Relaxed surfaces of PIZn2 (I-42d)

Miller indices refer to the conventional cell with roughly a = 6.0 Å, c = 11.2 Å. A slab's termination, or an adsorbate's site, needn't be the most stable one. Unless it was free, the lattice is the bulk crystal's, which may come from another functional.

A (101) slab (6 I, 6 P and 12 Zn atoms), relaxed in r2SCAN with the first 8 atoms held:
24
Lattice="5.9473 0 0 -2.9736 6.5301 0 0 0 29.0267" pbc="T T F"
Zn 1.487 5.549 12.435
P 2.974 3.822 12.621
Zn 2.022 1.851 13.283
P 0 6.41 13.944
Zn -1.487 4.682 14.13
I 0 2.468 15.268
Zn 3.926 0.497 15.93
I 2.974 5.056 16.592
P 0.284 0.011 6.894
Zn 4.61 1.267 7.713
Zn 2.752 4.598 7.855
Zn 1.493 0.792 8.681
P 3.04 2.524 8.704
I 0.036 5.149 9.911
Zn 4.016 3.2 10.689
I 0.03 1.214 11.287
Zn 1.436 2.804 17.662
P 3 1.146 17.925
Zn -0.926 5.715 18.598
P -0.043 3.686 19.193
Zn 4.46 1.908 19.547
Zn 1.667 4.053 20.603
I 3.025 6.334 20.623
I 3.103 2.418 21.946

A (102) slab (10 I, 10 P and 20 Zn atoms), relaxed in r2SCAN:
40
Lattice="5.9473 0 0 0 16.6337 0 0 0 23.3423" pbc="T T F"
P 2.962 10.53 7.117
P 3.288 6.277 7.336
I 2.978 14.692 7.317
I 2.902 2.223 7.391
Zn 2.485 8.379 7.535
Zn 1.801 4.768 7.978
Zn 1.592 0.078 8.142
Zn 1.421 11.667 8.222
Zn 4.238 10.828 8.968
Zn 4.875 14.529 9.38
Zn 3.748 6.492 9.563
I 5.88 8.352 9.571
P 5.755 12.428 9.583
P 5.837 16.601 9.599
I 5.866 4.129 9.661
Zn 4.381 1.666 9.995
Zn 1.319 0.243 11.413
I 2.832 14.49 11.581
P 2.861 1.976 11.671
Zn 2.045 4.111 11.671
P 2.861 6.247 11.672
Zn 0.749 12.428 11.671
I 2.832 10.366 11.761
Zn 1.319 7.979 11.929
Zn 4.381 6.557 13.347
I 5.866 4.093 13.681
P 5.837 8.255 13.743
Zn 3.748 1.73 13.779
P 5.755 12.428 13.759
I 5.88 16.504 13.772
Zn 4.875 10.327 13.962
Zn 4.238 14.028 14.374
Zn 1.421 13.189 15.12
Zn 1.592 8.144 15.201
Zn 1.801 3.454 15.365
Zn 2.485 16.477 15.808
P 3.288 1.945 16.007
I 2.902 6 15.951
I 2.978 10.164 16.025
P 2.962 14.326 16.226
